Relaxed structures: amorphous Si48Sc30Mg22 oxide

A learned potential made each cell by melting and quenching, and set its density. DFT then relaxed only the atoms.

A cell of the glass (Mg7O52Sc10Si15), relaxed in r2SCAN:
84
Lattice="10.2506 0 0 0 10.2506 0 0 0 10.2506" pbc="T T T"
Si 6.718 4.501 0.099
O 5.689 3.216 0.193
Sc 6.583 7.861 0.459
Mg 9.702 1.713 0.654
O 10.136 3.71 0.726
O 3.792 0.965 0.895
Sc 3.743 8.963 0.979
O 2.608 6.032 1.133
O 2.698 3.372 1.315
O 1.124 1.164 1.499
Si 2.57 1.734 1.71
O 7.153 4.62 1.699
O 5.029 7.548 1.671
Si 2.939 4.792 2.102
O 7.707 7.246 2.14
O 8.437 2.033 2.218
Mg 5.691 3.28 2.174
Mg 9.077 3.843 2.305
O 10.174 8.502 2.317
O 7.782 9.777 2.381
O 2.544 9.213 2.538
O 4.472 4.772 2.677
Si 8.611 8.427 2.772
O 5.994 1.455 2.896
Sc 5.8 6.369 3.036
Si 7.58 1.005 3.081
O 1.917 5.108 3.317
Si 1.149 9.065 3.277
O 2.936 1.778 3.353
O 0.058 3.363 4.001
O 0.525 0.079 4.138
Sc 4.571 1.188 4.409
O 8.653 8.264 4.381
Si 1.028 4.53 4.516
O 5.216 7.504 4.49
O 1.435 8.007 4.513
O 7.951 0.894 4.671
O 6.982 5.136 4.821
Sc 1.385 1.786 4.868
O 0.16 5.805 5.139
O 5.608 2.727 5.326
O 5.51 9.975 5.459
O 2.011 3.87 5.611
Sc 8.299 6.619 5.573
Sc 9.238 9.894 5.624
Si 0.957 7.148 5.765
Si 5.545 8.372 5.805
O 3.166 1.258 5.906
Si 6.278 4.098 5.895
Mg 6.665 1.22 6.414
O 6.984 7.801 6.363
O 0.398 0.926 6.572
O 9.97 7.857 6.579
O 2.168 6.766 6.737
O 7.501 3.43 6.831
O 5.22 4.936 6.836
Sc 3.137 4.71 7.135
O 4.705 7.986 7.151
O 7.991 0.057 7.25
Si 3.427 1.429 7.515
O 8.165 5.87 7.532
O 10.044 4.075 7.802
Mg 6.136 6.579 7.807
Mg 2.979 8.371 7.79
Si 8.484 4.287 7.887
O 4.972 1.185 7.976
O 2.884 2.861 7.996
O 2.39 0.179 8.101
Si 0.76 0.652 8.141
Mg 9.49 7.273 8.503
O 10.041 9.686 8.698
Si 8.36 9.901 8.782
O 2.617 5.254 8.961
O 0.504 1.825 9.161
O 7.958 8.363 9.184
Sc 0.97 3.798 9.43
O 7.889 3.992 9.356
O 0.504 6.476 9.674
O 2.799 7.925 9.665
O 7.828 0.78 9.799
O 6.24 5.976 9.767
Sc 5.61 1.137 9.947
Si 2.078 6.479 9.915
O 5.462 9.425 10.18

A cell of the glass (Mg7O49Sc8Si15), relaxed in r2SCAN:
79
Lattice="10.054 0 0 0 10.054 0 0 0 10.054" pbc="T T T"
Si 9.929 2.023 0.104
O 6.5 1.227 0.171
O 1.379 1.666 0.256
O 4.187 0.481 0.544
O 0.062 5.976 0.499
Mg 2.273 10.044 0.525
Mg 8.05 0.013 0.562
O 2.774 4.658 0.937
Si 9.951 7.518 1.002
O 1.274 8.322 1.016
Si 5.69 8.165 1.271
O 9.013 1.767 1.517
O 4.92 3.242 1.621
O 7.419 3.915 1.551
O 6.578 6.849 1.593
O 4.201 7.971 1.66
Sc 5.4 1.184 2.125
Si 3.477 3.868 2.117
O 6.595 9.316 2.1
Si 8.162 2.819 2.482
Mg 6.104 5.138 2.507
O 9.338 7.53 2.503
Mg 2.536 8.165 2.507
O 2.449 0.061 2.638
O 2.615 2.735 2.867
O 7.004 1.931 3.215
O 4.016 4.997 3.23
Sc 7.643 7.676 3.355
Si 2.829 1.276 3.588
O 9.055 3.608 3.574
O 4.46 1.186 3.902
O 7.399 5.7 3.955
O 2.148 6.95 3.962
Si 3.319 5.929 4.464
Si 8.526 4.726 4.671
O 4.686 6.807 4.754
O 1.906 1.265 4.9
O 8.776 8.563 4.889
Mg 6.123 1.704 4.997
Mg 0.447 7.426 5.016
O 9.747 5.609 5.233
O 6.291 8.697 5.436
O 2.848 5.077 5.716
O 7.756 3.843 5.828
O 7.614 0.789 6.002
Si 7.778 9.213 5.999
Si 5.198 7.618 6.054
O 5.133 2.788 6.274
Si 1.373 1.675 6.352
O 0.404 2.98 6.427
Mg 1.071 4.827 6.405
O 3.926 8.394 6.708
O 0.289 0.571 6.844
O 1.22 7.757 6.885
O 6.073 6.618 6.993
Sc 8.663 2.155 7.145
Sc 6.266 4.41 7.178
O 2.705 1.923 7.255
Si 4.268 2.205 7.513
O 8.156 8.644 7.468
Si 2.644 8.023 7.707
O 4.974 0.796 8.038
O 7.2 2.985 8.196
Sc 0.092 9.184 8.19
O 8.766 5.74 8.328
O 1.228 4.899 8.376
O 4.437 3.404 8.618
O 3.234 6.814 8.58
O 2.116 9.258 8.645
Sc 7.292 6.983 8.704
O 9.161 0.951 9.146
Sc 3.091 4.984 9.115
Si 9.913 5.054 9.236
O 6.206 5.291 9.161
Si 5.344 0.289 9.517
O 9.524 3.518 9.652
O 5.932 8.753 9.701
Sc 6.328 3.475 9.924
O 8.918 8.301 10.003

A cell of the glass (Mg6O49Sc10Si14), relaxed in r2SCAN:
79
Lattice="10.0477 0 0 0 10.0477 0 0 0 10.0477" pbc="T T T"
Mg 5.247 4.751 0.05
O 7.933 8.302 0.056
Si 2.408 6.014 0.194
O 2.937 7.558 0.297
O 6.669 3.375 0.503
Si 8.777 9.603 0.505
O 4.115 0.607 0.867
O 8.273 5.748 0.886
Sc 2.053 9.396 0.936
Sc 0.078 4.991 1.331
O 0.063 9.094 1.32
O 7.928 0.423 1.633
O 2.185 5.197 1.566
Mg 7.169 4.515 1.948
O 5.315 5.303 2.043
O 9.815 3.181 2.138
O 2.034 1.156 2.17
Si 3.639 1.324 2.236
Mg 6.342 9.803 2.685
O 5.584 8.005 2.804
O 2.178 8.565 2.791
O 3.837 2.811 2.927
Mg 3.403 4.749 2.978
O 10.003 6.206 2.956
Sc 8.617 1.829 3.087
Si 5.545 6.449 3.199
Mg 1.352 2.633 3.3
O 4.467 0.462 3.403
Sc 0.353 8.214 3.382
O 7.589 3.555 3.633
Mg 3.855 8.566 3.671
O 6.994 6.017 3.866
O 1.657 4.435 4.081
O 4.176 6.215 4.085
O 7.201 0.779 4.251
Si 0.551 5.571 4.361
O 0.106 1.467 4.465
O 8.956 8.942 4.559
Si 7.697 4.784 4.697
Sc 4.367 1.969 4.951
O 1.174 6.933 5.003
O 9.238 5.069 5.158
O 2.363 2.026 5.441
Si 7.854 9.792 5.364
O 4.066 8.408 5.567
Si 1.002 1.172 5.795
Sc 3.063 6.522 5.934
O 6.623 8.876 5.9
O 6.837 4.493 6.003
O 4.334 3.694 6.072
O 1.469 9.744 6.243
O 4.808 0.779 6.388
Si 5.134 9.228 6.452
O 8.416 0.562 6.674
Si 5.475 4.577 6.854
O 1.73 5.154 6.886
O 4.824 6.04 7.031
O 0.44 1.907 7.195
Sc 2.443 3.352 7.159
O 2.569 7.602 7.561
Si 1.623 8.938 7.704
Sc 0.239 6.379 7.755
Si 9.051 1.37 7.922
O 0.186 8.317 8.005
O 4.984 8.958 8.044
O 5.877 3.925 8.286
O 8.279 2.732 8.356
O 8.427 6.235 8.353
O 3.304 2.509 8.589
Sc 4.237 0.846 8.829
Sc 4.399 7.21 8.756
O 6.156 1.324 8.936
O 2.262 9.855 8.881
Si 6.795 2.756 9.062
O 9.225 0.515 9.292
O 3.57 5.341 9.361
O 0.896 5.855 9.633
O 6.092 6.513 9.643
Si 7.711 6.715 9.703

A cell of the glass (Mg7O49Sc8Si15), relaxed in r2SCAN:
79
Lattice="10.054 0 0 0 10.054 0 0 0 10.054" pbc="T T T"
Si 5.936 1.099 0.309
O 0.896 7.234 0.397
O 4.65 0.123 0.507
O 5.878 2.673 0.554
O 2.808 5.38 0.794
O 5.437 6.123 0.834
O 9.26 9.037 0.774
O 9.388 1.644 0.859
O 0.244 4.119 0.922
O 3.641 7.834 0.919
O 2.415 2.355 1.087
O 7.108 0.318 1.153
Mg 6.417 4.446 1.266
Si 8.671 0.321 1.519
Si 3.972 6.294 1.454
Si 0.332 8.142 1.592
Si 9.611 2.96 1.785
Mg 1.072 5.662 1.786
Sc 3.455 9.692 2.093
O 8.156 3.358 2.377
O 1.401 9.1 2.353
O 9.802 7.026 2.636
Si 2.259 2.494 2.678
O 0.607 2.645 3.026
O 9.072 0.27 3.071
O 3.997 6.212 3.066
O 6.108 4.471 3.333
O 2.522 1.069 3.405
O 3.144 3.648 3.368
O 4.906 9.775 3.353
Si 7.145 3.28 3.686
O 6.518 1.817 3.854
O 1.656 5.649 3.867
Si 3.21 5.146 4.035
Sc 0.703 0.338 4.066
Si 5.756 0.496 4.479
Sc 10.037 6.594 4.615
O 7.898 3.942 4.947
O 7.947 6.949 5.012
O 6.969 9.547 4.964
O 0.774 8.432 5.179
Sc 6.447 5.443 5.27
O 4.073 5.108 5.42
O 4.906 0.909 5.784
Si 7.296 8.223 5.815
O 0.375 1.573 5.872
O 3.262 7.82 5.971
O 0.131 5.165 6.105
O 5.823 7.458 6.125
Mg 9.185 3.157 6.237
Si 1.841 8.461 6.421
O 2.188 10.033 6.688
Si 4.487 7.746 7.031
O 7.712 2.333 7.127
O 8.132 8.687 7.092
Si 1.008 1.014 7.288
Mg 3.733 4.77 7.333
O 6.873 5.197 7.284
Sc 4.197 1.126 7.549
Mg 7.971 0.54 7.629
Si 0.304 5.066 7.699
O 4.593 3.099 7.84
O 1.314 7.771 7.762
O 4.656 9.034 7.99
O 9.931 0.251 8.146
O 2.093 1.899 8.149
O 10.008 3.559 8.151
O 4.206 6.6 8.171
O 1.872 5.108 8.258
Sc 6.545 3.162 8.398
O 9.25 6.139 8.353
Si 7.608 5.846 8.62
Mg 9.58 8.264 8.567
O 6.268 0.972 8.756
O 7.085 7.295 9.113
Mg 2.36 6.802 9.253
Sc 1.617 3.328 9.537
O 7.444 4.631 9.658
Sc 5.36 8.027 9.746

A cell of the glass (Mg7O50Sc10Si14), relaxed in r2SCAN:
81
Lattice="10.1163 0 0 0 10.1163 0 0 0 10.1163" pbc="T T T"
Si 6.955 4.542 0.017
O 5.05 1.548 0.07
Si 2.135 5.505 0.171
O 7.788 7.778 0.165
O 5.261 8.449 0.332
O 0.079 1.843 0.434
O 6.011 5.831 0.376
Sc 9.38 6.396 0.466
O 7.685 0.657 0.64
O 0.158 8.991 0.614
O 1.371 6.828 0.689
O 3.083 9.83 0.832
Si 6.396 7.352 0.863
O 7.023 3.554 1.29
O 3.185 4.99 1.28
Mg 0.163 3.522 1.555
Si 4.358 9.14 1.57
Sc 6.336 1.544 1.719
Sc 9.346 0.541 1.82
O 9.118 5.251 2.016
Sc 1.694 8.341 2.088
O 6.443 7.494 2.453
O 3.692 7.988 2.503
O 5.269 10.101 2.487
Si 3.031 4.407 2.804
O 4.201 3.245 2.89
O 9.272 2.515 2.983
O 1.536 3.835 3.037
O 0.888 10.042 3.028
Sc 7.948 4.188 3.201
O 7.998 0.15 3.258
Mg 5.048 6.67 3.566
O 1.098 7.286 3.641
O 6.512 2.495 3.68
Mg 6.527 9.106 3.767
O 6.142 4.963 3.86
O 3.502 5.468 3.928
Si 5.328 3.569 4.037
Si 1.147 0.329 4.577
O 2.229 1.531 4.719
Sc 8.047 1.492 4.679
Sc 0.526 3.062 4.711
O 5.979 7.716 5.079
O 9.981 1.108 5.235
Si 1.162 7.608 5.2
O 8.666 3.556 5.282
O 1.622 9.17 5.432
O 6.447 0.377 5.504
O 4.678 3.426 5.519
O 9.733 7.567 5.815
Mg 3.444 5.249 5.887
O 1.998 3.725 6.243
O 2.139 6.745 6.15
Sc 3.33 2.149 6.274
Si 6.139 7.311 6.623
Si 5.798 0.066 6.925
O 7.581 6.533 6.997
O 4.187 0.138 7.133
O 4.786 6.558 7.071
Si 9.217 6.797 7.118
O 9.848 5.329 7.249
Mg 8.285 4.093 7.371
O 6.381 8.742 7.528
Mg 3.033 7.354 7.786
O 6.46 1.123 8.037
Sc 1.149 4.144 8.021
O 4.102 2.518 8.117
O 9.569 2.799 8.083
O 1.687 1.714 8.483
O 9.724 7.608 8.485
O 9.647 0.095 8.574
O 1.973 8.925 8.618
O 2.615 5.639 8.745
Si 5.516 2.269 8.82
O 6.413 3.629 8.833
Si 0.11 1.622 8.955
Sc 3.217 0.58 9.116
Si 0.433 8.911 9.121
Mg 7.488 9.545 9.302
O 8.321 5.07 9.466
O 0.907 4.446 10.095

A cell of the glass (Mg6O51Sc10Si15), relaxed in r2SCAN:
82
Lattice="10.1839 0 0 0 10.1839 0 0 0 10.1839" pbc="T T T"
Sc 6.471 10.087 0.021
Si 1.481 0.397 0.425
Si 3.963 2.234 0.77
Sc 4.085 5.173 0.87
Mg 1.952 7.309 0.912
O 2.809 1.115 1.096
O 9.979 4.21 1.125
Si 8.871 0.349 1.158
O 8.388 1.917 1.212
O 5.312 9.026 1.227
O 0.282 0.389 1.649
O 2.338 5.53 1.807
O 7.756 9.57 1.813
O 4.524 3.15 1.98
Si 8.794 3.287 1.977
Sc 6.834 7.42 2.017
O 7.501 4.162 2.211
O 5.341 5.866 2.459
O 3.177 8.762 2.63
Si 4.75 9.207 2.724
O 8.559 6.947 2.825
Sc 1.09 4.436 2.863
O 0.88 7.933 3.011
O 9.645 2.91 3.299
Sc 5.891 4.03 3.277
O 4.915 0.499 3.355
O 5.566 8.148 3.641
Si 9.828 7.081 3.778
Si 2.089 8.663 3.844
Mg 0.597 1.297 3.896
O 1.92 2.895 3.857
O 0.305 5.665 4.256
O 3.918 4.562 4.415
O 6.512 2.322 4.494
Sc 4.739 6.427 4.532
O 1.883 10.042 4.627
Si 5.284 1.325 4.701
O 2.789 7.572 4.885
Si 2.965 3.397 4.998
O 9.248 0.512 5.057
O 6.382 5.429 5.065
O 9.63 7.977 5.101
O 3.9 2.04 5.2
Si 9.163 9.292 5.908
O 5.382 0.246 5.97
Sc 8.471 2.344 5.955
O 7.567 8.962 6.214
O 2.111 3.856 6.297
O 8.528 4.451 6.286
Mg 3.246 0.355 6.499
Si 6.966 4.901 6.496
Mg 0.392 5.053 6.484
Si 2.741 7.383 6.554
O 4.169 6.593 6.715
O 10.107 2.233 7.022
O 6.157 3.595 7.023
Si 6.62 9.994 6.998
O 1.363 6.756 7.061
O 9.96 9.336 7.324
O 7.515 1.112 7.368
O 3.045 8.759 7.366
O 6.777 6.064 7.698
O 3.401 1.827 7.773
Sc 1.624 2.781 8.112
Mg 9.486 0.82 8.284
O 5.917 9.337 8.322
Sc 4.94 2.925 8.458
Sc 4.803 7.48 8.524
Mg 0.786 8.07 8.535
O 0.571 4.432 8.649
Si 6.912 5.648 9.312
O 0.902 1.328 9.423
O 8.378 5.064 9.549
O 5.685 4.627 9.612
O 8.546 0.013 9.778
O 3.371 3.377 9.911
Si 9.977 5.146 9.861
O 3.641 6.813 9.883
O 0.337 6.653 10.025
O 5.237 1.56 10.113
O 6.596 7.037 10.099
O 1.634 9.059 10.131
